Relaxed surfaces of AuTa3 (P4/nmm)

Miller indices refer to the conventional cell with roughly a = 3.3 Å, c = 13.4 Å. A slab's termination, or an adsorbate's site, needn't be the most stable one. Unless it was free, the lattice is the bulk crystal's, which may come from another functional.

A (001) slab with H added as an adsorbate (Au8HTa24), relaxed in r2SCAN with the first 16 atoms held:
33
Lattice="6.6864 0 0 0 6.6864 0 0 0 26.01" pbc="T T F"
Au 2.507 2.507 6.197
Au 5.851 2.507 6.197
Au 2.507 5.851 6.197
Au 5.851 5.851 6.197
Ta 0.836 0.836 7.766
Ta 4.179 0.836 7.766
Ta 0.836 4.179 7.766
Ta 4.179 4.179 7.766
Ta 2.507 2.507 9.302
Ta 5.851 2.507 9.302
Ta 2.507 5.851 9.302
Ta 5.851 5.851 9.302
Ta 0.836 0.836 10.901
Ta 4.179 0.836 10.901
Ta 0.836 4.179 10.901
Ta 4.179 4.179 10.901
Ta 2.505 2.507 12.617
Ta 5.861 2.507 12.613
Ta 2.503 5.851 12.613
Ta 5.858 5.851 12.62
Ta 0.831 0.844 14.232
Ta 4.19 0.841 14.196
Ta 0.831 4.17 14.232
Ta 4.19 4.174 14.196
Ta 2.554 2.507 15.732
Ta 2.531 5.851 15.748
Ta 5.824 5.851 15.745
Ta 5.81 2.507 15.831
Au 0.869 0.783 17.292
Au 4.11 0.796 17.349
Au 0.869 4.231 17.292
Au 4.11 4.219 17.349
H 0.071 2.507 17.766

A (001) slab with H added as an adsorbate (Au8HTa24), relaxed in r2SCAN with the first 16 atoms held:
33
Lattice="6.6864 0 0 0 6.6864 0 0 0 26.01" pbc="T T F"
Au 2.507 2.507 6.197
Au 5.851 2.507 6.197
Au 2.507 5.851 6.197
Au 5.851 5.851 6.197
Ta 0.836 0.836 7.766
Ta 4.179 0.836 7.766
Ta 0.836 4.179 7.766
Ta 4.179 4.179 7.766
Ta 2.507 2.507 9.302
Ta 5.851 2.507 9.302
Ta 2.507 5.851 9.302
Ta 5.851 5.851 9.302
Ta 0.836 0.836 10.901
Ta 4.179 0.836 10.901
Ta 0.836 4.179 10.901
Ta 4.179 4.179 10.901
Ta 2.507 2.504 12.624
Ta 5.851 2.511 12.612
Ta 5.851 5.847 12.612
Ta 2.507 5.854 12.624
Ta 0.836 0.836 14.223
Ta 4.179 0.836 14.223
Ta 0.856 4.179 14.206
Ta 4.159 4.179 14.206
Ta 5.851 2.55 15.718
Ta 5.851 5.808 15.718
Ta 2.507 2.48 15.796
Ta 2.507 5.878 15.796
Au 0.647 0.836 17.338
Au 4.368 0.836 17.338
Au 0.851 4.179 17.329
Au 4.164 4.179 17.329
H 2.507 0.836 17.62
